Relaxed structures from a DFT study of B on C's site next to O on C's site in SiC (P63mc)

They can include metastable forms and reference structures, such as a clean host or a free molecule. Learned potentials proposed many of the starting structures, and made any amorphous part.

A periodic cell (BC198OSi200, charge +1), relaxed in HSE06:
400
Lattice="15.3642 0 0 -7.6821 13.3058 0 0 0 20.1129" pbc="T T T"
Si 7.682 7.986 -0.001
Si -6.147 10.647 0.002
Si 6.147 10.647 0.002
C 6.154 0 1.884
C 9.21 0 1.884
C -1.551 2.696 1.882
C 1.551 2.696 1.882
C 4.606 2.661 1.887
C 7.682 2.662 1.886
C 10.758 2.661 1.887
C -3.074 5.328 1.886
C 0 5.331 1.883
C 3.074 5.328 1.886
C 6.145 5.321 1.886
C 9.219 5.321 1.886
C -4.604 7.975 1.886
C -1.536 7.985 1.885
C 1.536 7.985 1.885
C 4.604 7.975 1.886
C 7.682 7.982 1.887
C -6.127 10.619 1.891
C -3.069 10.643 1.887
C 0 10.645 1.885
C 3.069 10.643 1.887
C 6.127 10.619 1.891
C -4.576 13.303 1.886
C 4.576 13.303 1.886
B 7.682 13.286 1.919
Si 0 1.795 2.247
Si 3.075 1.763 2.502
Si 6.147 1.772 2.51
Si 9.217 1.772 2.51
Si 12.289 1.763 2.502
Si 4.61 4.436 2.51
Si 7.682 4.435 2.512
Si 10.754 4.436 2.51
Si -1.539 4.458 2.501
Si 1.539 4.458 2.501
Si -3.072 7.099 2.511
Si 0 7.106 2.51
Si 3.072 7.099 2.511
Si 6.145 7.096 2.512
Si 9.219 7.096 2.512
Si -4.602 9.746 2.511
Si 4.602 9.746 2.511
Si -1.535 9.759 2.512
Si 1.535 9.759 2.512
Si 7.682 9.76 2.512
Si -6.103 12.397 2.515
Si -3.056 12.418 2.51
Si 0 12.419 2.512
Si 3.056 12.418 2.51
Si 6.103 12.397 2.516
C 3.036 1.765 4.404
C 6.138 1.772 4.405
C 9.226 1.772 4.405
C 12.328 1.765 4.404
C -1.517 4.415 4.403
C 1.516 4.415 4.403
C 4.605 4.432 4.405
C 7.682 4.434 4.405
C 10.759 4.432 4.405
C -3.067 7.09 4.406
C 0 7.095 4.405
C 3.067 7.09 4.406
C 6.144 7.095 4.406
C 9.22 7.095 4.406
C -4.607 9.757 4.407
C -1.536 9.757 4.406
C 1.535 9.757 4.406
C 4.606 9.757 4.407
C 7.682 9.761 4.41
C -6.134 12.428 4.428
C -3.071 12.419 4.407
C 0 12.419 4.406
C 3.07 12.419 4.407
C 6.133 12.428 4.428
O 0 1.809 4.583
Si 4.608 2.664 5.03
Si 7.682 2.661 5.027
Si 10.756 2.664 5.03
Si 0 5.335 5.037
Si 3.078 5.322 5.032
Si 6.147 5.322 5.027
Si 9.217 5.322 5.027
Si 12.286 5.322 5.032
Si -1.536 7.986 5.029
Si 1.536 7.986 5.029
Si 4.609 7.98 5.029
Si 7.682 7.982 5.028
Si 10.755 7.98 5.029
Si -3.07 10.643 5.029
Si 0 10.644 5.028
Si 3.07 10.643 5.029
Si 6.143 10.633 5.038
Si 9.221 10.633 5.038
Si -4.598 13.295 5.044
Si -1.534 13.303 5.03
Si 1.534 13.303 5.03
Si 4.597 13.294 5.044
Si 1.589 2.696 5.074
Si 13.775 2.696 5.074
Si 7.682 13.219 5.05
C 0 0.01 6.904
C 3.078 0 6.922
C 6.146 0 6.915
C 9.218 0 6.915
C 12.287 0 6.922
C -1.528 2.657 6.918
C 1.528 2.657 6.918
C 4.606 2.659 6.912
C 7.682 2.659 6.912
C 10.758 2.659 6.912
C -3.07 5.32 6.914
C 0 5.323 6.916
C 3.07 5.32 6.913
C 6.145 5.321 6.912
C 9.219 5.321 6.912
C -4.608 7.982 6.914
C -1.536 7.983 6.914
C 1.536 7.983 6.914
C 4.608 7.982 6.914
C 7.682 7.982 6.914
C -6.145 10.641 6.92
C -3.072 10.644 6.914
C 0 10.644 6.914
C 3.072 10.644 6.914
C 6.145 10.641 6.92
Si 7.682 0.886 7.545
Si 6.148 3.548 7.543
Si 9.216 3.548 7.543
Si -1.538 6.214 7.548
Si 1.538 6.214 7.548
Si 4.611 6.21 7.545
Si 7.682 6.208 7.544
Si 10.753 6.21 7.545
Si -3.073 8.87 7.545
Si 0 8.872 7.545
Si 3.073 8.87 7.545
Si 6.146 8.865 7.548
Si 9.218 8.865 7.548
Si -4.606 11.527 7.549
Si -1.535 11.531 7.546
Si 1.535 11.531 7.546
Si 4.606 11.527 7.549
Si 7.682 11.519 7.548
Si 1.546 0.879 7.554
Si 4.615 0.886 7.55
Si 10.749 0.886 7.55
Si 13.818 0.879 7.554
Si 0 3.561 7.558
Si 3.083 3.553 7.552
Si 12.281 3.553 7.552
C 1.536 0.887 9.435
C 4.61 0.887 9.437
C 7.682 0.887 9.435
C 10.754 0.887 9.437
C 13.829 0.887 9.435
C 0 3.548 9.437
C 3.071 3.547 9.435
C 6.145 3.548 9.433
C 9.219 3.547 9.433
C 12.293 3.547 9.435
C -1.536 6.21 9.435
C 1.536 6.21 9.435
C 4.609 6.208 9.434
C 7.682 6.208 9.434
C 10.755 6.208 9.434
C -3.073 8.87 9.435
C 0 8.871 9.435
C 3.073 8.87 9.435
C 6.146 8.869 9.436
C 9.218 8.869 9.436
C -4.609 11.531 9.436
C -1.536 11.532 9.435
C 1.536 11.532 9.435
C 4.609 11.531 9.436
C 7.682 11.535 9.433
Si 0 -0.001 10.061
Si 6.147 -0.001 10.059
Si 9.217 -0.001 10.059
Si -1.537 2.661 10.062
Si 1.537 2.661 10.062
Si 4.612 2.66 10.059
Si 7.682 2.661 10.057
Si 10.752 2.66 10.059
Si -3.073 5.324 10.059
Si 0 5.326 10.06
Si 3.073 5.324 10.059
Si 6.146 5.322 10.057
Si 9.218 5.322 10.057
Si -4.609 7.983 10.058
Si -1.536 7.985 10.058
Si 1.536 7.985 10.058
Si 4.609 7.983 10.058
Si 7.682 7.982 10.059
Si -6.144 10.643 10.058
Si -3.071 10.644 10.058
Si 0 10.645 10.058
Si 3.071 10.644 10.059
Si 6.144 10.643 10.058
Si -4.606 13.304 10.06
Si 4.606 13.304 10.06
C 0 0 11.941
C 3.073 0 11.941
C 6.146 0 11.942
C 9.218 0 11.942
C 12.291 0 11.941
C -1.537 2.662 11.941
C 1.536 2.662 11.941
C 4.609 2.662 11.941
C 7.682 2.662 11.941
C 10.755 2.662 11.941
C -3.073 5.323 11.941
C 0 5.323 11.941
C 3.073 5.323 11.941
C 6.146 5.323 11.941
C 9.218 5.323 11.941
C -4.609 7.983 11.942
C -1.537 7.984 11.942
C 1.536 7.984 11.942
C 4.609 7.983 11.942
C 7.682 7.983 11.942
C -6.146 10.645 11.941
C -3.073 10.645 11.941
C 0 10.645 11.942
C 3.073 10.645 11.941
C 6.146 10.645 11.941
Si 0 1.774 12.571
Si 3.074 1.774 12.571
Si 6.146 1.774 12.571
Si 9.218 1.774 12.571
Si 12.29 1.774 12.571
Si -1.537 4.437 12.57
Si 1.537 4.437 12.57
Si 4.61 4.436 12.571
Si 7.682 4.436 12.571
Si 10.754 4.436 12.571
Si -3.073 7.098 12.571
Si 0 7.098 12.572
Si 3.073 7.098 12.571
Si 6.146 7.097 12.572
Si 9.218 7.097 12.572
Si -4.609 9.757 12.571
Si -1.536 9.758 12.572
Si 1.536 9.758 12.572
Si 4.609 9.757 12.571
Si 7.682 9.757 12.572
Si -6.145 12.418 12.571
Si -3.072 12.418 12.571
Si 0 12.419 12.572
Si 3.071 12.418 12.571
Si 6.145 12.418 12.571
C 0 1.776 14.459
C 3.073 1.775 14.46
C 6.146 1.775 14.462
C 9.218 1.775 14.462
C 12.291 1.775 14.46
C -1.537 4.438 14.459
C 1.537 4.438 14.459
C 4.609 4.436 14.462
C 7.682 4.436 14.462
C 10.755 4.436 14.462
C -3.073 7.098 14.462
C 0 7.099 14.462
C 3.073 7.098 14.462
C 6.146 7.097 14.463
C 9.218 7.097 14.463
C -4.609 9.758 14.461
C -1.536 9.759 14.462
C 1.536 9.759 14.462
C 4.609 9.758 14.461
C 7.682 9.758 14.461
C -6.145 12.419 14.46
C -3.072 12.419 14.46
C 0 12.419 14.462
C 3.071 12.419 14.46
C 6.145 12.419 14.46
Si 0 0 15.08
Si 3.075 -0.001 15.079
Si 6.146 0 15.083
Si 9.218 0 15.083
Si 12.289 -0.001 15.079
Si -1.537 2.664 15.077
Si 1.537 2.664 15.077
Si 4.61 2.662 15.082
Si 7.682 2.662 15.083
Si 10.754 2.662 15.082
Si -3.074 5.325 15.081
Si 0 5.325 15.08
Si 3.073 5.325 15.081
Si 6.146 5.324 15.084
Si 9.218 5.324 15.084
Si -4.61 7.985 15.083
Si -1.537 7.985 15.083
Si 1.537 7.985 15.083
Si 4.61 7.985 15.084
Si 7.682 7.985 15.084
Si -6.145 10.645 15.082
Si -3.073 10.645 15.083
Si 0 10.646 15.084
Si 3.073 10.645 15.083
Si 6.145 10.645 15.082
C 0 0.002 16.964
C 3.077 -0.001 16.962
C 6.146 0.001 16.968
C 9.218 0.001 16.969
C 12.287 -0.001 16.962
C -1.538 2.666 16.961
C 1.538 2.666 16.961
C 4.61 2.662 16.968
C 7.682 2.662 16.97
C 10.754 2.662 16.968
C -3.074 5.325 16.968
C 0 5.326 16.967
C 3.073 5.325 16.968
C 6.146 5.324 16.97
C 9.218 5.324 16.97
C -4.609 7.985 16.97
C -1.537 7.986 16.97
C 1.537 7.986 16.97
C 4.609 7.985 16.97
C 7.682 7.985 16.97
C -6.144 10.645 16.966
C -3.073 10.646 16.969
C 0 10.646 16.97
C 3.073 10.646 16.97
C 6.144 10.645 16.966
Si 1.543 0.89 17.582
Si 4.61 0.887 17.595
Si 7.682 0.888 17.596
Si 10.754 0.887 17.595
Si 13.821 0.89 17.582
Si 6.146 3.55 17.597
Si 9.218 3.55 17.597
Si 0 3.552 17.584
Si 3.075 3.552 17.589
Si 12.289 3.552 17.589
Si -1.537 6.212 17.595
Si 1.537 6.212 17.595
Si 4.61 6.212 17.597
Si 7.682 6.212 17.598
Si 10.754 6.212 17.597
Si -3.074 8.873 17.597
Si 0 8.873 17.597
Si 3.073 8.873 17.597
Si 6.146 8.873 17.598
Si 9.218 8.873 17.598
Si -4.61 11.533 17.596
Si -1.537 11.533 17.597
Si 1.536 11.533 17.597
Si 4.61 11.533 17.596
Si 7.682 11.53 17.592
C 1.55 0.897 19.463
C 4.612 0.888 19.488
C 7.682 0.888 19.489
C 10.752 0.888 19.488
C 13.814 0.897 19.463
C 6.146 3.549 19.491
C 9.218 3.549 19.491
C 0 3.553 19.482
C 3.079 3.556 19.486
C 12.285 3.556 19.486
C -1.537 6.212 19.489
C 1.537 6.212 19.489
C 4.61 6.212 19.49
C 7.682 6.211 19.492
C 10.754 6.212 19.49
C -3.073 8.872 19.491
C 0 8.872 19.49
C 3.073 8.872 19.491
C 6.145 8.872 19.491
C 9.219 8.872 19.491
C -4.61 11.534 19.491
C -1.536 11.533 19.49
C 1.536 11.533 19.49
C 4.609 11.534 19.491
C 7.682 11.527 19.478
Si 0 0.01 20.076
Si 3.075 0.001 20.107
Si 6.148 0 20.109
Si 9.216 0 20.109
Si 12.289 0.001 20.107
Si 1.546 2.666 20.072
Si 4.612 2.66 20.108
Si 7.682 2.661 20.109
Si 10.752 2.66 20.108
Si 13.818 2.666 20.072
Si -3.075 5.329 20.107
Si 0 5.329 20.103
Si 3.075 5.329 20.107
Si 6.146 5.324 20.11
Si 9.218 5.324 20.11
Si -4.61 7.986 20.11
Si -1.537 7.987 20.109
Si 1.537 7.988 20.109
Si 4.61 7.986 20.111
Si -3.073 10.647 20.111
Si 0 10.646 20.11
Si 3.073 10.647 20.111

A periodic cell (BC198OSi200, net moment 1 μB), relaxed in HSE06:
400
Lattice="15.3642 0 0 -7.6821 13.3058 0 0 0 20.1129" pbc="T T T"
Si 1.533 2.656 0.001
Si 13.825 2.66 -0.002
Si -0.005 5.32 -0.001
Si 12.289 5.321 -0.002
Si -1.543 7.984 0.001
Si 10.749 7.984 0.002
Si -3.081 10.645 0.008
Si 9.197 10.633 0.011
Si -4.613 13.299 0.008
Si -1.54 13.304 0
Si 7.679 13.301 0.002
C -0.015 0.026 1.89
C 3.084 0.025 1.892
C 6.147 0.001 1.887
C 9.217 0.001 1.884
C 1.534 2.662 1.889
C 4.611 2.664 1.884
C 7.682 2.661 1.884
C 10.754 2.661 1.885
C 13.822 2.667 1.885
C -0.004 5.321 1.886
C 3.066 5.317 1.885
C 6.133 5.305 1.881
C 9.214 5.323 1.886
C 12.293 5.315 1.885
C 7.645 7.944 1.888
C -4.594 7.959 1.89
C -1.538 7.982 1.889
C 1.528 7.981 1.885
C 4.592 7.974 1.884
C -3.046 10.643 1.892
C 0.003 10.646 1.884
C 3.051 10.643 1.881
C 6.092 10.633 1.888
C 4.607 13.302 1.886
B 9.191 10.629 1.964
Si 7.609 9.716 2.446
Si -0.01 1.782 2.513
Si 3.079 1.781 2.515
Si 6.145 1.774 2.513
Si 9.218 1.774 2.511
Si 12.292 1.773 2.51
Si -1.541 4.434 2.513
Si 1.53 4.432 2.514
Si 4.601 4.427 2.511
Si 7.678 4.433 2.509
Si 10.754 4.437 2.51
Si -3.072 7.085 2.513
Si -0.007 7.093 2.514
Si 3.057 7.088 2.511
Si 6.117 7.067 2.502
Si 9.218 7.104 2.499
Si -4.579 9.741 2.532
Si 4.569 9.749 2.502
Si -1.528 9.76 2.515
Si 1.525 9.756 2.511
Si -3.075 12.418 2.516
Si -0.001 12.419 2.513
Si 3.069 12.417 2.509
Si 6.151 12.415 2.499
Si -6.145 12.454 2.532
O 7.288 9.53 4.29
C -0.004 1.773 4.409
C 3.085 1.795 4.41
C 6.151 1.781 4.407
C 9.222 1.777 4.405
C 12.297 1.766 4.404
C -1.541 4.433 4.407
C 1.529 4.432 4.407
C 4.601 4.432 4.405
C 7.68 4.441 4.404
C 10.75 4.445 4.404
C -3.077 7.095 4.409
C -0.007 7.092 4.407
C 3.055 7.087 4.404
C 6.11 7.066 4.401
C 9.197 7.144 4.397
C -4.532 9.749 4.435
C 4.564 9.743 4.401
C -1.513 9.758 4.41
C 1.529 9.753 4.405
C -3.06 12.427 4.414
C 0.008 12.421 4.407
C 3.076 12.415 4.404
C 6.175 12.377 4.397
C -6.115 12.491 4.435
Si 0.013 0.004 5.039
Si 3.102 0.032 5.046
Si 6.156 0.006 5.029
Si 9.223 0.003 5.026
Si -1.535 2.661 5.028
Si 1.537 2.66 5.028
Si 4.614 2.667 5.03
Si 7.687 2.664 5.026
Si 10.757 2.663 5.025
Si -3.073 5.325 5.028
Si -0.005 5.32 5.028
Si 3.064 5.315 5.027
Si 6.132 5.302 5.028
Si 9.211 5.336 5.023
Si 7.625 7.916 5.02
Si -4.6 7.994 5.039
Si -1.538 7.986 5.028
Si 1.525 7.98 5.027
Si 4.58 7.967 5.027
Si 0.007 10.647 5.03
Si 3.047 10.644 5.028
Si 6.058 10.63 5.02
Si -3.031 10.655 5.046
Si 4.617 13.294 5.023
Si -5.918 10.776 5.105
C 0.003 0.001 6.92
C 3.091 0.015 6.931
C 6.156 0.007 6.918
C 9.226 0.003 6.913
C -1.535 2.662 6.915
C 1.538 2.662 6.916
C 4.617 2.668 6.918
C 7.688 2.667 6.913
C 10.759 2.664 6.911
C -3.072 5.324 6.915
C -0.001 5.322 6.915
C 3.071 5.321 6.914
C 6.146 5.326 6.913
C 9.22 5.332 6.908
C -4.607 7.986 6.92
C -1.536 7.986 6.916
C 1.534 7.983 6.914
C 4.604 7.981 6.911
C 7.677 8.01 6.881
C 0.009 10.649 6.918
C 3.076 10.644 6.913
C 6.166 10.628 6.881
C -3.052 10.654 6.931
C 4.618 13.303 6.908
C -6.113 10.664 6.955
Si 1.546 0.89 7.549
Si 7.69 0.892 7.544
Si 10.761 0.889 7.539
Si 13.833 0.889 7.545
Si 0.002 3.549 7.544
Si 3.075 3.548 7.545
Si 6.151 3.551 7.546
Si 9.222 3.553 7.539
Si 12.295 3.551 7.543
Si -1.535 6.212 7.544
Si 1.535 6.209 7.543
Si 4.606 6.207 7.543
Si 7.683 6.215 7.531
Si 10.759 6.213 7.545
Si -3.066 8.878 7.549
Si 0 8.874 7.545
Si 3.068 8.87 7.543
Si 6.138 8.867 7.542
Si 9.227 8.882 7.538
Si 1.542 11.536 7.546
Si 4.614 11.531 7.531
Si 7.696 11.535 7.538
Si 4.623 0.897 7.554
Si -1.521 11.54 7.554
Si -4.578 11.55 7.565
C 1.541 0.888 9.439
C 4.619 0.894 9.443
C 7.689 0.892 9.436
C 10.761 0.889 9.431
C 13.831 0.889 9.434
C 0.002 3.549 9.435
C 3.076 3.55 9.436
C 6.151 3.553 9.436
C 9.222 3.553 9.431
C 12.294 3.551 9.434
C -1.535 6.212 9.435
C 1.537 6.211 9.435
C 4.61 6.211 9.433
C 7.684 6.219 9.423
C 10.758 6.212 9.434
C -3.07 8.875 9.439
C 0.002 8.873 9.436
C 3.074 8.871 9.433
C 6.147 8.872 9.428
C 9.22 8.874 9.429
C -1.526 11.538 9.443
C 1.543 11.535 9.436
C 4.618 11.53 9.423
C 7.685 11.532 9.429
C -4.593 11.542 9.453
Si 0.004 0.002 10.056
Si 3.082 0.007 10.066
Si 6.154 0.005 10.063
Si 9.224 0.003 10.057
Si 12.296 0.001 10.052
Si -1.534 2.663 10.057
Si 1.539 2.663 10.058
Si 4.614 2.666 10.06
Si 7.687 2.665 10.057
Si 10.758 2.664 10.054
Si -3.07 5.324 10.057
Si 0.001 5.324 10.057
Si 3.073 5.323 10.057
Si 6.148 5.327 10.053
Si 9.221 5.327 10.052
Si -4.606 7.987 10.056
Si -1.534 7.986 10.058
Si 1.537 7.984 10.057
Si 4.609 7.984 10.055
Si 7.685 7.989 10.054
Si -3.062 10.65 10.066
Si 0.006 10.647 10.06
Si 3.078 10.646 10.053
Si 6.151 10.646 10.054
Si -6.137 10.65 10.054
C 0.002 0 11.941
C 3.076 0.005 11.948
C 6.149 0.003 11.946
C 9.221 0.002 11.942
C 12.293 -0.001 11.938
C -1.535 2.662 11.941
C 1.538 2.663 11.943
C 4.612 2.665 11.945
C 7.684 2.664 11.942
C 10.756 2.662 11.94
C -3.072 5.324 11.941
C 0.001 5.323 11.942
C 3.074 5.324 11.942
C 6.148 5.325 11.938
C 9.218 5.325 11.938
C -4.609 7.986 11.941
C -1.535 7.985 11.943
C 1.538 7.984 11.942
C 4.61 7.985 11.939
C 7.683 7.986 11.938
C -6.143 10.647 11.939
C -3.068 10.646 11.948
C 0.004 10.646 11.945
C 3.076 10.646 11.938
C 6.148 10.645 11.938
Si 0.001 1.775 12.571
Si 3.075 1.777 12.575
Si 6.148 1.777 12.573
Si 9.22 1.776 12.571
Si 12.292 1.775 12.569
Si -1.536 4.436 12.571
Si 1.537 4.436 12.572
Si 4.611 4.438 12.571
Si 7.683 4.437 12.57
Si 10.755 4.437 12.569
Si -3.072 7.098 12.571
Si 0.001 7.097 12.572
Si 3.073 7.097 12.57
Si 6.147 7.098 12.569
Si 9.22 7.098 12.569
Si -4.607 9.76 12.572
Si -1.533 9.758 12.575
Si 1.539 9.759 12.571
Si 4.611 9.758 12.569
Si 7.685 9.76 12.569
Si -6.143 12.421 12.572
Si -3.07 12.421 12.575
Si 0.003 12.42 12.573
Si 3.075 12.42 12.57
Si 6.147 12.42 12.569
C 0 1.775 14.461
C 3.072 1.775 14.465
C 6.146 1.775 14.464
C 9.218 1.775 14.462
C 12.291 1.774 14.461
C -1.537 4.435 14.462
C 1.535 4.435 14.463
C 4.609 4.436 14.462
C 7.682 4.436 14.461
C 10.754 4.436 14.461
C -3.073 7.097 14.461
C -0.001 7.096 14.463
C 3.072 7.096 14.461
C 6.144 7.097 14.459
C 9.218 7.097 14.46
C -4.61 9.758 14.462
C -1.536 9.758 14.465
C 1.536 9.758 14.462
C 4.608 9.757 14.459
C 7.681 9.758 14.459
C -6.146 12.419 14.462
C -3.073 12.42 14.465
C 0 12.419 14.464
C 3.073 12.419 14.461
C 6.145 12.419 14.46
Si 0 0.001 15.083
Si 3.072 0 15.086
Si 6.145 0 15.086
Si 9.218 0 15.084
Si 12.291 0 15.083
Si -1.537 2.661 15.084
Si 1.535 2.661 15.086
Si 4.608 2.662 15.085
Si 7.682 2.662 15.084
Si 10.755 2.662 15.083
Si -3.074 5.323 15.084
Si -0.001 5.322 15.085
Si 3.072 5.322 15.084
Si 6.145 5.323 15.083
Si 9.218 5.323 15.083
Si -4.609 7.984 15.083
Si -1.538 7.984 15.086
Si 1.535 7.983 15.084
Si 4.608 7.983 15.082
Si 7.68 7.983 15.081
Si -6.147 10.645 15.086
Si -3.074 10.645 15.086
Si -0.001 10.645 15.085
Si 3.072 10.644 15.083
Si 6.144 10.644 15.081
C 3.07 -0.001 16.97
C 6.144 0 16.97
C 9.217 0 16.969
C 12.289 0 16.968
C 15.362 0.001 16.965
C 1.534 2.66 16.971
C 4.607 2.66 16.97
C 7.681 2.661 16.969
C 10.753 2.661 16.969
C 13.826 2.661 16.969
C -0.003 5.321 16.97
C 3.07 5.321 16.969
C 6.143 5.321 16.968
C 9.217 5.322 16.968
C 12.289 5.322 16.969
C -1.54 7.983 16.971
C 1.533 7.982 16.969
C 4.605 7.982 16.968
C 7.677 7.981 16.964
C 10.754 7.982 16.965
C -3.076 10.644 16.97
C -0.003 10.644 16.97
C 3.069 10.644 16.968
C 6.14 10.642 16.964
C 9.214 10.643 16.969
Si 1.534 0.884 17.601
Si 4.606 0.885 17.601
Si 7.68 0.886 17.599
Si 10.753 0.887 17.598
Si 13.827 0.886 17.599
Si -0.002 3.547 17.6
Si 3.07 3.546 17.599
Si 6.143 3.546 17.597
Si 9.217 3.548 17.598
Si 12.29 3.548 17.598
Si -1.539 6.209 17.6
Si 1.533 6.208 17.599
Si 4.606 6.207 17.596
Si 7.679 6.208 17.596
Si 10.753 6.21 17.599
Si -3.077 8.871 17.601
Si -0.004 8.87 17.599
Si 3.069 8.869 17.596
Si 6.142 8.869 17.594
Si 9.215 8.865 17.595
Si -4.613 11.53 17.604
Si -1.541 11.531 17.601
Si 1.532 11.532 17.597
Si 4.606 11.531 17.596
Si 7.675 11.532 17.595
C 1.533 0.884 19.493
C 4.606 0.884 19.491
C 7.68 0.886 19.49
C 10.752 0.887 19.49
C 13.824 0.887 19.49
C -0.003 3.547 19.491
C 3.069 3.545 19.491
C 6.142 3.543 19.487
C 9.216 3.547 19.49
C 12.289 3.547 19.489
C -1.54 6.209 19.491
C 1.532 6.208 19.491
C 4.604 6.205 19.489
C 7.675 6.202 19.488
C 10.753 6.207 19.49
C -3.078 8.87 19.493
C -0.005 8.87 19.491
C 3.066 8.869 19.489
C 6.138 8.866 19.488
C 9.21 8.853 19.475
C -4.615 11.529 19.49
C -1.541 11.531 19.491
C 1.53 11.532 19.487
C 4.599 11.53 19.488
C 7.663 11.534 19.475
Si 9.215 0 20.11
Si 12.289 -0.001 20.109
Si 4.606 2.656 20.111
Si 7.68 2.659 20.11
Si 10.753 2.661 20.11
Si 3.067 5.318 20.111
Si 6.139 5.315 20.107
Si 9.216 5.322 20.109
Si 1.529 7.982 20.11
Si 4.601 7.979 20.107
Si 7.676 7.977 20.101
Si -0.006 10.645 20.111
Si 3.062 10.644 20.107
Si 6.136 10.644 20.101
